Relaxed surfaces of CaSiO3 (P-1)

Miller indices refer to the conventional cell with roughly a = 7.9 Å, b = 7.3 Å, c = 7.1 Å, alpha = 90.1°, beta = 95.2°, gamma = 103.4°. A slab's termination, or an adsorbate's site, needn't be the most stable one. Unless it was free, the lattice is the bulk crystal's, which may come from another functional.

A (100) slab (12 Ca, 36 O and 12 Si atoms), relaxed in r2SCAN:
60
Lattice="7.0754 0 0 -0.0076 7.3196 0 0 0 31.4574" pbc="T T F"
O 5.947 2.74 7.658
Ca 3.798 2.758 8.127
O 1.486 2.75 8.78
Si 6.931 2.766 8.884
O 3.961 1.112 9.614
O 3.977 4.437 9.565
O 6.659 4.111 9.849
O 6.645 1.459 9.904
O 5.656 6.435 10.2
Si 5.274 0.678 10.445
Si 5.281 4.861 10.421
Ca 1.871 1.051 10.487
Ca 1.889 4.523 10.455
O 1.858 6.406 11.698
O 1.887 2.83 11.84
O 5.115 0.935 12.03
O 5.118 4.577 11.995
Si 1.744 6.633 13.281
Si 1.732 2.501 13.388
Ca 5.189 2.754 13.373
Ca 5.23 6.428 13.402
O 1.414 0.9 13.543
O 0.445 5.845 13.922
O 0.406 3.223 14.041
O 3.043 6.301 14.177
O 3.036 2.818 14.274
Si 0.072 4.58 14.952
O 5.54 4.605 14.978
O 5.357 0.865 15.181
Ca 2.991 0.885 15.695
Ca 3.339 4.594 15.763
O 0.974 4.614 16.276
O 0.79 0.874 16.479
Si 6.259 0.899 16.505
O 3.295 2.661 17.183
O 3.28 6.497 17.28
O 5.925 2.256 17.416
O 5.878 6.954 17.535
O 4.917 4.579 17.915
Ca 1.141 2.725 18.085
Si 4.599 2.978 18.07
Ca 1.093 6.371 18.056
Si 4.579 6.165 18.176
O 1.215 4.544 19.427
O 1.213 0.902 19.463
O 4.443 2.649 19.617
O 4.466 6.393 19.759
Si 1.05 0.618 21.036
Ca 4.442 0.956 21.003
Ca 4.46 4.428 20.971
Si 1.056 4.801 21.013
O 0.667 6.363 21.257
O 6.747 1.368 21.608
O 6.761 4.02 21.553
O 2.37 4.367 21.843
O 2.353 1.042 21.892
Si 6.475 2.713 22.574
O 4.845 2.729 22.678
Ca 2.533 2.721 23.33
O 0.384 2.739 23.8

A (001) slab (12 Ca, 36 O and 12 Si atoms), relaxed in r2SCAN:
60
Lattice="7.3196 0 0 -1.8399 7.7084 0 0 0 28.6966" pbc="T T F"
Ca 4.542 4.193 7.576
O -1.151 5.511 7.587
O 2.918 5.526 7.56
O 1.017 0.186 8.937
O 4.439 0.26 8.851
Si -1.232 6.335 8.932
Si 2.961 6.394 8.885
Ca 6.475 1.403 9.402
Ca 2.641 1.57 9.353
O 4.52 6.392 9.514
O 4.594 3.068 9.604
O 0.867 3.15 9.586
O -0.453 5.509 10.145
O 2.151 5.568 10.091
Si 0.876 4.535 10.396
Si 4.576 2.965 11.226
O 5.847 1.932 11.549
O 3.243 2.019 11.533
O 0.905 4.451 12.021
O 4.593 4.237 12.193
Ca -0.94 5.942 12.432
Ca 2.749 5.956 12.409
O 0.898 1.481 12.46
O 0.943 7.358 12.676
Si 2.494 1.206 12.778
Si 6.638 1.189 12.81
O 4.538 7.328 12.776
O 2.819 2.001 14.143
Ca 0.913 3.501 14.139
O 6.308 2.011 14.151
O -0.836 5.019 14.545
Ca 4.56 3.529 14.558
O 2.653 5.029 14.554
Si -1.166 5.841 15.887
Si 2.978 5.824 15.918
O -0.905 7.41 15.921
O 2.69 7.38 16.02
O 4.574 5.549 16.237
Ca 2.723 1.075 16.287
Ca 6.413 1.088 16.265
O 0.879 2.793 16.504
O 4.567 2.579 16.676
O -0.375 5.098 17.147
O 2.229 5.011 17.164
Si 0.896 4.065 17.47
Si 4.596 2.496 18.301
O 3.321 1.462 18.606
O 5.926 1.521 18.552
O 4.605 3.88 19.111
O 0.878 3.962 19.093
O 0.953 0.639 19.183
Ca 2.831 5.46 19.343
Ca -1.003 5.627 19.295
Si 2.511 0.636 19.812
Si 6.705 0.695 19.764
O 1.033 6.77 19.846
O 4.455 6.845 19.759
O 2.554 1.504 21.137
O 6.623 1.519 21.11
Ca 0.931 2.837 21.12

A (010) slab (12 Ca, 36 O and 12 Si atoms), relaxed in r2SCAN:
60
Lattice="7.0754 0 0 0.7371 7.8906 0 0 0 28.5984" pbc="T T F"
O 3.834 0.865 7.671
O 6.537 0.677 8.029
Si 5.824 7.865 7.959
Ca 2.571 7.555 8.128
O 5.749 6.345 8.178
O 2.474 5.199 8.439
Ca 3.578 2.957 8.885
O 5.957 3.162 8.916
O 1.455 1.922 9.065
Si 6.929 1.941 9.151
Si 2.561 5.441 10.032
Ca 5.998 5.21 10.142
O 2.639 7.031 10.246
O 6.614 1.219 10.612
O 3.816 4.577 10.592
O 1.209 4.832 10.812
O 4.003 1.629 10.925
Ca 1.81 1.005 11.418
Si 5.267 0.788 11.489
O 5.884 7.096 11.545
O 6.336 4.246 12.366
Si 0.868 4.314 12.355
Ca 4.133 3.471 12.553
O 1.751 3.029 12.734
O 5.596 1.404 12.986
O 1.198 5.605 13.363
O 2.642 7.875 13.423
Ca 5.95 6.171 13.698
O 3.787 5.415 13.845
Si 2.512 6.391 13.989
Si 5.301 1.499 14.609
O 4.025 2.476 14.753
Ca 1.862 1.72 14.901
O 5.17 0.016 15.176
O 6.615 2.286 15.235
O 2.216 6.486 15.612
O 6.061 4.862 15.864
Ca 3.68 4.42 16.046
O 1.476 3.645 16.232
Si 6.945 3.576 16.244
O 1.928 0.795 17.054
Si 2.546 7.102 17.11
Ca 6.002 6.886 17.18
O 3.809 6.262 17.674
O 6.603 3.058 17.787
O 3.997 3.313 18.006
O 1.199 6.672 17.986
O 5.174 0.859 18.352
Ca 1.815 2.681 18.457
Si 5.251 2.45 18.567
Si 0.883 5.95 19.447
O 6.357 5.969 19.534
O 1.856 4.728 19.682
Ca 4.234 4.934 19.713
O 5.338 2.691 20.16
O 2.063 1.545 20.42
Ca 5.242 0.336 20.471
Si 1.989 0.026 20.639
O 1.275 7.214 20.569
O 3.978 7.026 20.928

A (11-1) slab (18 Ca, 54 O and 18 Si atoms), relaxed in r2SCAN:
90
Lattice="10.121 0 0 -3.095 9.6928 0 0 0 26.4969" pbc="T T F"
O 4.646 2.573 7.598
Ca 5.995 4.266 7.875
O 7.654 5.844 8.023
O 5.894 8.634 7.987
O -0.166 8.283 8.078
Ca 0.545 0.657 8.223
O 1.952 2.316 8.269
Si 4.508 9.214 8.401
O 7.648 1.119 8.478
Si 3.514 2.231 8.649
Ca 1.453 6.842 8.672
O 0.093 4.989 8.805
O 3.195 8.499 8.785
Si -1.474 5.093 9.011
O 7.905 3.579 9.082
O 3.692 0.772 9.441
O 5.145 5.521 9.505
Si -0.212 8.976 9.508
Ca 6.737 7.242 9.666
Si 8.087 2.11 9.766
O 3.687 3.318 9.912
O -0.474 1.829 10.026
O -1.76 9.197 9.979
Ca 1.232 3.548 10.22
Si 3.999 4.853 10.398
O 2.576 5.611 10.377
O -1.802 5.75 10.519
O 0.767 8.155 10.526
Ca 5.446 0.168 10.803
O 7.055 1.833 10.944
O 5.728 8.449 11.334
Ca 0.223 0.5 11.815
O 4.504 4.611 11.958
O 0.17 4.84 12.029
O 1.935 2.192 12.075
Si -1.306 5.491 12.076
Ca 1.579 6.753 12.134
O 3.221 8.426 12.371
Si 4.798 8.226 12.62
O 4.469 1.198 12.709
Ca 6.236 3.05 12.717
O -1.187 7.013 12.715
O 7.711 4.731 12.925
Si 2.901 1.34 13.033
O -0.953 9.549 13.157
O 5.038 6.756 13.34
Si 4.279 5.272 13.464
O -0.532 1.881 13.572
Ca 0.943 3.563 13.78
O 2.71 5.414 13.788
O 5.272 9.292 13.782
Si -0.714 8.079 13.877
O 0.863 7.879 14.126
Si 8.486 1.121 14.421
O 5.244 4.421 14.422
Ca 2.506 9.552 14.363
O 7.01 1.773 14.468
O 2.675 2.002 14.539
Ca 6.957 6.112 14.682
O -1.644 7.856 15.163
O 0.124 4.779 15.553
Ca 1.733 6.445 15.694
O 8.981 0.863 15.978
O 3.317 8.151 15.97
O 4.603 1.001 16.12
Si 3.181 1.759 16.099
Ca 5.948 3.064 16.277
O 7.653 4.783 16.471
O 5.845 7.108 16.518
O 3.492 3.294 16.585
Si -0.908 4.502 16.731
Ca -2.653 9.063 16.831
O 2.035 1.091 16.992
Si 4.297 7.329 16.989
O 3.487 5.841 17.056
O -0.725 3.033 17.415
Si 8.653 1.519 17.486
O 7.087 1.624 17.692
O 0.889 7.806 17.712
Si 3.666 4.381 17.847
Ca 2.632 9.463 17.825
O -0.469 5.494 18.019
Si -0.424 7.091 18.096
O 5.228 4.296 18.228
Ca 6.634 5.956 18.274
O 4.251 8.022 18.419
O 9.647 0.769 18.474
O -1.81 7.671 18.51
Ca 1.184 2.346 18.622
O 2.534 4.039 18.899

A (1-10) slab (12 Ca, 36 O and 12 Si atoms), relaxed in r2SCAN:
60
Lattice="7.0754 0 0 0.7447 9.4283 0 0 0 26.4462" pbc="T T F"
O 5.293 1.848 7.469
O 6.053 8.603 8.147
O 3.888 5.757 8.251
Si 5.254 0.706 8.568
O 1.812 3.075 8.592
Ca 4.21 3.379 8.597
O 1.231 5.717 8.556
Si 2.619 6.498 8.748
Ca 5.992 6.583 8.739
Ca 1.797 0.803 8.937
Si 0.861 4.169 9.22
O 6.341 4.209 9.205
O 3.955 1.098 9.532
O 2.564 7.879 9.455
O 6.605 0.949 9.618
O 1.216 4.424 10.832
O 3.807 3.851 11.023
O 5.858 6.597 10.966
Si 6.928 0.861 11.222
O 1.472 0.853 11.273
Ca 5.972 4.364 11.583
Ca 3.694 1.519 11.729
O 7.311 8.735 11.725
Si 2.532 4.407 11.838
Si 6.013 7.759 12.04
Ca 2.542 8.037 11.974
O 6.093 1.945 12.074
O 4.717 8.681 12.309
O 2.671 5.84 12.538
O 2.145 3.26 12.948
O 6.404 7.09 13.498
O 5.878 4.51 13.908
O 3.832 1.668 14.137
Si 2.537 2.59 14.406
O 2.456 8.404 14.372
Ca 6.008 2.313 14.472
Si 6.017 5.942 14.608
O 1.239 1.614 14.721
Ca 4.855 8.83 14.717
Ca 2.578 5.986 14.863
Si 0.877 0.06 15.224
O 6.333 0.068 15.173
O 4.742 6.499 15.424
O 2.691 3.752 15.48
O 7.333 5.925 15.614
O 1.945 9.4 16.828
O 4.594 9.252 16.914
O 5.986 2.47 16.991
O 2.208 6.14 17.241
Si 0.613 6.18 17.226
Ca 6.008 0.119 17.509
Ca 2.557 3.767 17.708
Si 5.93 3.851 17.698
Ca 4.339 6.97 17.85
Si 2.551 0.215 17.878
O 7.318 4.633 17.891
O 6.737 7.274 17.854
O 4.661 4.593 18.195
O 2.497 1.746 18.3
O 3.256 8.501 18.978

A (-113) slab (30 Ca, 90 O and 30 Si atoms), relaxed in r2SCAN with the first 54 atoms held:
150
Lattice="9.4576 0 0 -3.8223 18.8736 0 0 0 26.1656" pbc="T T F"
O 4.407 3.11 11.12
Ca 4.35 13.498 11.229
O 3.329 0.64 11.305
O -0.057 7.717 11.27
O 2.314 9.506 11.275
O -3.008 17.651 11.57
O 3.853 18.131 11.653
Si 5.018 16.983 11.795
O 5.915 1.117 11.931
O 6.583 13.173 11.851
Si 4.35 1.68 11.977
Si 0.867 3.855 11.962
O -0.699 4.417 12.009
Ca 2.246 7.319 11.96
Ca -0.852 17.089 11.98
Si 5.835 7.425 12.145
O 4.269 11.236 12.089
O 6.999 6.278 12.286
O 4.403 6.758 12.369
O 1.888 4.895 12.635
Ca 6.502 10.911 12.71
O -0.92 14.903 12.664
O 1.451 16.692 12.67
O 0.809 2.425 12.819
Ca 4.32 4.551 13.048
O -0.626 10.262 13.013
Si 7.677 5.023 13.107
Si -2.042 13.851 13.059
Ca 1.316 14.322 13.117
O 6.262 8.612 13.152
O 4.826 16.449 13.346
O 4.184 2.182 13.496
O 6.555 3.971 13.502
Ca -0.866 7.963 13.455
O 3.748 13.979 13.531
O 1.232 12.116 13.796
O -1.364 12.596 13.879
Si -0.199 11.448 14.021
O 1.366 7.638 14.077
Ca 6.487 1.784 14.186
Ca 3.389 11.555 14.206
O 6.334 14.456 14.157
Si 4.769 15.018 14.203
Si 1.285 17.194 14.188
O -0.28 17.756 14.235
O -0.947 5.701 14.315
Si 0.618 1.89 14.371
O 1.782 0.743 14.512
O 8.644 1.223 14.596
Ca 1.285 5.376 14.936
O 3.321 9.368 14.89
O 5.692 11.157 14.896
O 2.306 18.234 14.861
O 1.228 15.764 15.045
O 0.301 15.471 7.435
O 1.784 5.014 7.516
O -1.277 17.512 7.731
O 5.448 17.521 7.754
Si 1.641 14.809 7.972
Si -2.69 18.243 8.011
O 3.729 6.955 8.1
O 6.287 8.847 8.232
O 2.881 15.68 8.22
O 1.501 13.279 8.311
Ca 1.988 3.063 8.393
Si 2.651 5.85 8.547
Si -0.787 16.099 8.537
O 1.44 0.777 8.643
O 4.144 2.385 8.618
Ca 6.158 6.683 8.59
Ca 5.178 15.298 8.586
Ca 2.595 8.787 8.664
O -1.97 15.113 8.819
O 0.355 8.674 8.893
Ca 4.073 0.201 9.082
O -1.014 6.208 9.195
O 6.02 4.322 9.276
O 5.193 13.311 9.25
O 3.42 4.726 9.482
Si 4.617 3.617 9.551
O 1.685 6.651 9.666
Si 0.08 7.282 9.696
Si 6 9.384 9.68
Ca -2.241 12.793 9.677
O 2.303 18.688 9.671
Ca 8.137 3.993 9.84
O 4.397 9.897 9.76
O 0.047 16.715 9.775
Si 1.451 12.857 9.959
O 2.647 11.763 10.078
O 0.016 12.255 10.235
O 8.094 1.613 10.427
O 0.993 3.329 10.437
O 6.973 10.447 10.406
Ca 2.323 16.506 10.511
O 5.944 7.957 10.592
Si 6.992 0.524 10.811
Ca -0.09 10.022 10.758
O 1.906 14.167 10.797
O 4.571 15.818 10.792
Si 3.429 10.579 10.908
Ca 0.812 1.007 10.962
Ca 4.823 17.867 15.204
Si 2.206 8.295 15.257
O 1.064 3.056 15.373
O 3.73 4.707 15.369
Ca 5.725 8.852 15.408
Si -1.357 18.35 15.355
O -0.309 10.916 15.573
Ca 3.312 2.368 15.654
O 4.643 15.545 15.729
O -2.459 17.261 15.738
O -1.338 8.427 15.759
O 5.62 6.619 15.931
O 2.989 7.11 16.088
Si 4.185 6.017 16.207
Ca -2.501 14.88 16.326
O 5.589 2.158 16.391
O 1.238 8.976 16.405
O 3.332 0.186 16.494
Ca 7.877 6.081 16.489
Si -0.364 9.49 16.486
Si 5.556 11.591 16.47
O 3.951 12.222 16.5
Si 1.018 15.257 16.614
O 2.215 14.148 16.683
O 0.443 5.563 16.916
O -0.385 14.551 16.89
O 6.649 12.666 16.97
Ca 1.562 18.672 17.083
O 7.605 3.761 17.346
O 5.28 10.199 17.272
Ca 3.04 10.086 17.502
O 1.492 16.488 17.548
O 4.195 18.096 17.523
Si 6.422 2.774 17.629
Ca 0.458 3.576 17.579
Ca -0.522 12.191 17.576
Si 2.984 13.024 17.619
Ca 3.647 15.81 17.773
O 2.755 3.194 17.946
O 4.134 5.595 17.855
O -0.652 10.026 17.934
O 1.907 11.918 18.066
Si 8.326 0.63 18.154
Si 3.994 4.065 18.194
O 0.188 1.353 18.412
O 6.912 1.362 18.434
O 3.852 13.86 18.65
O 5.334 3.402 18.731

A (-121) slab (24 Ca, 72 O and 24 Si atoms), relaxed in r2SCAN with the first 44 atoms held:
120
Lattice="10.121 0 0 0.0767 12.2491 0 0 0 28.8369" pbc="T T F"
O 8.877 3.58 11.748
O 3.155 6.972 11.711
O 2.099 11.696 12.387
Ca 9.704 8.891 12.52
O 7.995 0.37 12.608
Ca 4.638 2.742 12.553
Ca 4.646 11.328 12.734
Ca 9.983 5.41 12.897
O 6.557 4.12 13.023
Ca 9.914 1.748 13.078
Ca 4.924 7.847 13.112
O 2.408 5.042 13.245
O 5.675 0.909 13.883
O 1.353 9.766 13.921
O 0.64 7.305 14.037
Si 1.805 11.359 13.97
Si 7.242 0.623 14.076
O 5.696 9.775 14.134
O 0.567 3.546 14.3
O 8.288 8.924 14.322
O 3.197 2.78 14.358
Si 2.122 3.956 14.442
Si 6.74 5.022 14.395
O 0.574 0.054 14.515
O 8.295 5.432 14.537
O 5.665 6.198 14.478
O 3.242 11.453 14.703
O 8.222 1.674 14.8
Si 1.62 8.355 14.761
Si 7.134 9.869 14.867
O 7.586 11.462 14.916
O 3.187 8.07 14.954
O 6.453 3.937 15.592
Ca 3.938 1.132 15.725
O 2.304 4.859 15.814
Ca 9.069 7.231 15.759
Ca 9 3.568 15.939
Ca 4.293 9.9 16.103
O 0.867 8.609 16.228
Ca 9.278 0.087 16.317
Ca 4.224 6.237 16.284
O 6.839 9.531 16.45
O 5.707 2.006 17.126
O 10.106 5.398 17.089
O 2.71 0.82 7.479
O 1.884 10.579 7.902
Si 3.002 2.275 8.052
O 9.556 9.108 8.178
O 6.827 9.303 8.157
O 1.821 3.249 8.286
O 4.503 2.622 8.367
Ca 1.6 8.465 8.37
Si 8.131 8.569 8.511
Si 2.866 11.695 8.459
O 4.386 11.448 8.828
O 8.068 7.143 9.229
O 3.51 8.147 9.379
Ca 10.092 11.049 9.415
Ca 5.191 4.457 9.531
Ca 5.721 0.827 9.69
Ca 5.331 9.539 9.823
O 1.997 12.238 9.804
O 8.188 0.342 9.894
Ca 0.461 3.407 10.094
O 7.09 5.231 10.625
O 1.337 8.81 10.656
O 6.323 2.845 10.797
Si 7.529 6.843 10.807
O 1.243 5.237 10.944
Si 2.887 8.4 10.873
O 3.828 4.445 11.141
O 6.243 7.724 11.107
O 6.295 11.328 11.119
O 8.864 10.446 11.194
Si 7.869 11.715 11.204
Si 2.317 0.629 11.273
O 3.89 0.969 11.317
O 1.338 1.884 11.453
Si 7.313 3.868 11.564
Si 2.658 5.41 11.671
O 3.859 9.419 11.677
O 8.755 6.941 11.794
O 0.107 2.038 17.043
Si 6.204 3.568 17.166
O 5.079 11.809 17.16
Si 1.549 5.111 17.273
O 7.524 7.094 17.384
O 4.972 8.01 17.52
Si 6.544 8.349 17.564
Si 1.07 9.513 17.632
O 0.075 10.782 17.643
O 2.619 1.255 17.73
O 5.034 4.533 17.696
O 2.644 9.899 17.718
O 7.619 3.742 17.893
Si 5.974 0.579 17.964
Si 1.333 2.135 18.03
O 2.539 6.133 18.04
O 7.525 0.169 18.18
O 1.772 3.748 18.212
Ca 8.4 5.571 18.743
O 0.674 8.637 18.943
O 6.941 8.99 19.033
Ca 3.607 11.688 19.014
Ca 3.141 8.152 19.147
Ca 3.671 4.521 19.306
Ca 8.967 10.179 19.422
O 5.352 0.831 19.458
O 0.794 1.836 19.608
O 4.553 9.78 20.009
Si 0.731 0.409 20.326
Si 6.072 9.533 20.378
Ca 7.262 0.514 20.467
O 4.358 6.357 20.47
O 7.041 5.73 20.551
O 2.111 11.925 20.68
O 9.504 12.12 20.659
Si 5.859 6.703 20.785
O 7.055 10.648 20.935
O 6.151 8.159 21.358

A (01-1) slab (18 Ca, 54 O and 18 Si atoms), relaxed in r2SCAN:
90
Lattice="7.925 0 0 2.3574 9.8981 0 0 0 30.2204" pbc="T T F"
O 6.457 4.976 7.56
O 0.955 3.674 8.045
O 3.333 7.681 8.143
O 4.056 2.254 8.275
Si 7.385 3.965 8.278
O 4.949 9.847 8.516
Ca 8.953 8.31 8.613
Ca 5.352 6.503 8.706
Si 3.716 0.991 9.148
Si 3.826 8.842 9.171
Ca 2.828 3.818 9.265
O 6.751 3.233 9.592
O 4.967 0.086 9.702
O 2.471 9.564 9.669
O 7.524 6.934 9.764
O 4.625 8.026 10.35
O 2.865 1.731 10.445
O 4.801 4.921 10.361
O 1.821 5.59 10.575
Ca 6.904 1.084 10.882
Si 6.018 4.014 10.89
Si 8.288 6.117 10.946
O 7.271 4.932 11.489
Ca 6.481 8.619 11.497
Ca 3.584 6.571 11.768
Si 2.327 1.691 11.996
O 5.842 2.88 12.006
O 0.75 1.871 12.107
O 8.369 7.144 12.225
O 8.372 9.691 12.604
O 3.019 0.408 12.697
O 3.04 2.995 12.744
O 5.488 7.223 13.134
O 2.67 8.181 13.181
Si 9.019 8.33 13.178
Ca 7.717 3.506 13.43
Ca 4.891 1.471 13.717
O 4.02 5.198 13.687
Si 3.075 3.909 14.113
Si 5.291 6.109 14.27
Ca 4.425 9.057 14.345
O 1.603 4.388 14.501
O 6.492 5.161 14.75
O 8.368 8.039 14.671
O 6.789 2.073 15.004
O 3.877 3.037 15.217
O 4.655 6.968 15.549
O 6.531 9.847 15.471
O 1.137 0.721 15.72
Ca 8.598 5.951 15.875
Si 7.732 8.899 15.95
Si 7.591 1.201 16.107
Ca 5.774 3.639 16.504
O 9.003 9.81 16.533
Ca 2.949 1.604 16.79
Si 4.004 6.678 17.043
O 2.428 6.827 17.039
O 7.535 7.785 17.086
O 7.626 2.114 17.477
O 7.647 4.702 17.523
O 4.651 5.317 17.616
O 4.654 7.864 17.996
O 1.99 3.239 18.113
O 4.824 2.23 18.215
Si 8.338 3.419 18.224
Ca 9.439 8.437 18.453
O 3.394 0.178 18.731
Ca 6.542 6.389 18.723
Si 4.647 1.096 19.331
Ca 3.761 4.026 19.339
Si 4.735 8.891 19.274
O 3.277 9.418 19.646
O 7.801 3.378 19.775
O 5.865 0.189 19.859
O 8.397 6.982 19.871
O 5.699 5.024 20.518
O 5.499 8.074 20.456
O 3.915 1.877 20.628
O 2.627 5.444 20.551
Ca 7.837 1.292 20.955
Si 9.197 6.166 21.049
Si 6.949 4.119 21.072
Ca 7.671 8.505 21.514
Ca 4.07 6.698 21.607
O 8.074 5.161 21.704
Si 3.28 1.145 21.943
O 6.609 2.856 21.946
O 1.765 7.327 22.077
O 1.786 1.436 22.176
O 4.209 0.134 22.66

A (011) slab (18 Ca, 54 O and 18 Si atoms), relaxed in r2SCAN with the first 34 atoms held:
90
Lattice="7.925 0 0 1.0413 10.1321 0 0 0 29.3069" pbc="T T F"
O 1.291 0.224 11.719
O 5.204 9.585 11.899
O 3.105 5.561 12.459
O 5.976 4.79 12.639
O 5.075 2.355 12.664
O 2.269 7.974 12.698
O 8.012 9.554 12.865
Si 1.671 9.497 12.957
Ca 1.235 4.189 13.133
Ca 3.187 1.086 13.268
Si 5.902 3.425 13.546
Si 2.92 6.713 13.566
Ca 6.248 8.384 13.744
O 7.373 3.011 14.003
O 2.354 10.085 14.299
O 1.642 6.146 14.477
O 4.129 7.201 14.501
O 2.48 2.827 14.806
O 4.966 3.881 14.83
O 5.296 10.075 15.008
O 7.16 7.017 15.304
Ca 0.361 1.643 15.562
Si 3.689 3.315 15.741
Si 0.707 6.603 15.761
Ca 3.422 8.941 16.039
Ca 5.374 5.839 16.174
Si 4.938 0.531 16.35
O 6.522 0.474 16.442
O 4.34 2.053 16.609
O 1.534 7.672 16.643
O 0.633 5.238 16.668
O 3.504 4.467 16.848
O 1.405 0.442 17.408
O 5.318 9.804 17.588
O 3.143 2.884 7.612
O 6.819 7.742 7.673
O 3.529 0.209 7.763
O 0.586 3.775 7.907
O 7.28 0.026 8.134
Si 2.082 3.901 8.266
Ca 5.3 6.459 8.393
Ca 6.956 2.211 8.492
Si 3.551 1.55 8.563
Si 7.705 8.703 8.59
Ca 2.688 9.428 8.566
O 1.122 7.95 9.147
O 2.812 4.941 9.203
O 2.108 1.454 9.49
O 4.788 2.03 9.491
O 4.222 7.92 9.851
O 6.707 9.05 9.919
O 5.888 5.107 10.045
O 7.728 2.093 10.584
Ca 2.04 6.668 10.622
Si 5.442 8.447 10.783
Si 1.299 1.675 10.918
Ca 4.15 3.893 11.056
Ca 6.009 0.782 11.303
Si 6.634 5.633 11.38
O 8.215 5.538 11.487
O 6.08 7.179 11.658
O 2.22 2.672 11.774
O 4.388 7.356 17.533
O 0.529 2.848 17.649
O 6.319 4.489 17.82
Si 7.9 4.394 17.927
Ca 8.525 9.246 18.004
Ca 2.459 6.135 18.251
Si 5.309 8.352 18.389
Si 1.167 1.58 18.524
Ca 4.569 3.36 18.685
O 6.806 7.935 18.723
O 0.721 4.921 19.262
O 7.827 0.977 19.388
O 2.387 2.107 19.456
O 1.821 7.998 19.816
O 4.501 8.574 19.817
O 3.797 5.087 20.104
O 5.487 2.077 20.16
Ca 3.921 0.6 20.741
Si 6.829 1.324 20.717
Si 3.058 8.478 20.744
Ca 7.578 7.816 20.814
Ca 1.309 3.568 20.914
Si 4.526 6.127 21.041
O 7.254 10.002 21.173
O 6.023 6.253 21.4
O 3.08 9.819 21.544
O 7.715 2.285 21.633
O 3.465 7.143 21.695

A (021) slab (24 Ca, 72 O and 24 Si atoms), relaxed in r2SCAN with the first 44 atoms held:
120
Lattice="7.925 0 0 0.3832 15.9338 0 0 0 27.6153" pbc="T T F"
O 3.105 6.141 11.552
O 2.192 3.145 11.726
Ca 6.032 1.256 11.85
Ca 6.248 9.224 11.897
O 2.354 11.013 11.896
O 5.976 5.464 11.963
Si 2.92 7.58 12.246
Si 4.73 14.657 12.222
O 1.291 0.838 12.506
Ca 1.235 5.046 12.619
O 5.296 11.223 12.573
Ca 1.402 13.012 12.572
O 5.075 3.158 12.742
O 4.162 0.162 12.917
O 4.129 8.334 12.983
Si 5.902 4.448 13.249
O 1.642 7.324 13.288
O 5.381 13.727 13.439
Ca 3.187 2.139 13.711
Si 5.979 12.199 13.665
O 6.971 0.432 13.845
O 7.373 4.197 13.812
O 7.16 8.409 13.804
O 7.563 12.174 13.771
Si 0.63 0.406 13.95
Ca 3.422 10.466 13.905
O 1.611 14.812 14.176
O 4.966 5.281 14.327
Si 0.707 8.157 14.366
O 2.48 4.271 14.632
O 2.447 12.444 14.698
O 1.534 9.448 14.873
O 1.313 1.382 15.043
Ca 5.374 7.559 14.996
Ca 5.59 15.527 15.044
O 5.318 11.767 15.109
Si 3.689 5.026 15.369
Si 2.262 13.883 15.393
O 4.255 1.592 15.719
Ca 0.361 3.381 15.719
O 0.633 7.141 15.653
Ca 0.577 11.349 15.766
O 4.417 9.46 15.889
O 3.504 6.464 16.064
O 0.593 3.253 7.533
O 0.693 11.806 7.543
O 3.063 2.193 7.81
Ca 5.287 14.09 7.82
O 6.356 8.722 7.937
Si 2.04 3.413 8.041
Si 2 11.782 8.35
O 3.133 12.878 8.43
O 4.04 15.677 8.528
O 3.879 7.687 8.675
Ca 6.985 10.613 8.748
O 7.105 15.002 8.727
Ca 6.733 2.913 8.836
O 2.649 4.579 8.866
Si 3.56 1.237 9.077
Si 5.265 8.355 9.051
Ca 2.099 6.743 9.417
O 2.289 10.584 9.366
O 5.974 4.815 9.506
O 6.05 12.767 9.513
Ca 2.215 14.751 9.647
O 4.78 1.952 9.825
O 5.131 9.789 9.927
Si 6.963 14.049 10.015
O 2.199 1.11 10.053
O 6.052 7.422 10.265
Si 6.635 5.908 10.497
O 0.303 5.878 10.622
Ca 4.273 11.714 10.583
O 0.488 13.67 10.627
O 7.78 2.141 10.679
Ca 4.105 4.247 10.744
O 8.011 10.082 10.715
Si 1.656 10.028 10.842
O 2.238 8.521 11.045
Si 1.328 1.894 11.237
O 6.025 14.845 11.175
O 3.489 13.939 11.48
O 3.503 14.6 16.135
Si 5.281 10.712 16.378
O 0.967 13.694 16.44
O 4.371 4.084 16.57
Si 4.952 2.577 16.773
O 6.523 2.523 16.901
Ca 2.504 8.358 16.871
O 6.753 10.464 16.936
Ca 2.336 0.891 17.032
O 6.305 6.728 16.994
O 6.504 14.869 16.988
Si 7.899 6.698 17.118
O 0.556 5.184 17.35
O 4.41 11.495 17.562
Si 7.954 14.49 17.6
O 1.478 2.816 17.688
O 1.829 10.654 17.79
Ca 4.777 13.788 17.968
O 0.634 7.791 18.11
O 0.942 15.772 18.102
O 4.32 2.021 18.25
Ca 4.509 5.862 18.198
Si 3.049 11.369 18.538
Si 1.344 4.251 18.564
O 3.96 8.027 18.749
Ca 7.801 9.692 18.779
Ca 7.549 1.992 18.867
O 2.73 4.918 18.94
O 7.812 13.537 18.888
O 2.952 12.862 19.087
O 3.859 15.662 19.185
Si 4.609 0.824 19.265
Si 4.568 9.193 19.574
O 0.252 3.883 19.679
O 3.545 10.412 19.806
Ca 1.705 14.449 19.795
O 5.916 0.8 20.072
O 6.016 9.353 20.082
